Relaxed surfaces of NaLi3B4C4 (P-3m1)

Miller indices refer to the conventional cell with roughly a = 2.7 Å, c = 14.2 Å. A slab's termination, or an adsorbate's site, needn't be the most stable one. Unless it was free, the lattice is the bulk crystal's, which may come from another functional.

A (0001) slab (8 B, 8 C, 6 Li and 2 Na atoms), relaxed in r2SCAN+rVV10:
24
Lattice="2.7553 0 0 0 4.7724 0 0 0 29.4172" pbc="T T F"
Na 0 4.715 7.455
B 0 1.606 9.435
C 1.378 0.799 9.46
C 0 3.184 9.52
B 1.378 3.966 9.491
Li 0 0.007 11.188
Li 1.378 2.387 11.185
B 1.378 0.801 12.963
C 0 1.596 12.968
B 0 3.187 12.963
C 1.378 3.982 12.97
Li 0 0 14.708
Li 1.378 2.386 14.709
C 1.378 0.79 16.45
C 0 3.176 16.447
B 0 1.586 16.454
B 1.378 3.971 16.454
Li 1.378 2.379 18.229
Li 0 4.771 18.232
B 0 3.192 19.926
C 1.378 3.974 19.897
B 1.378 0.78 19.982
C 0 1.587 19.958
Na 1.378 2.444 21.962

A (0001) slab (4 B, 4 C, 3 Li and 1 Na atoms), relaxed in r2SCAN+rVV10 with the first 4 atoms held:
12
Lattice="2.7553 0 0 -1.3777 2.3862 0 0 0 27.3367" pbc="T T F"
Li 0 0 11.223
B 1.378 0.795 12.966
C 0 1.591 12.966
Li 0 0 14.709
Na 0 0 7.36
C 1.378 0.795 9.476
B 0 1.591 9.477
C 1.378 0.795 16.44
B 0 1.591 16.451
Li 0 0 18.252
C 0 1.591 19.93
B 1.378 0.795 19.999
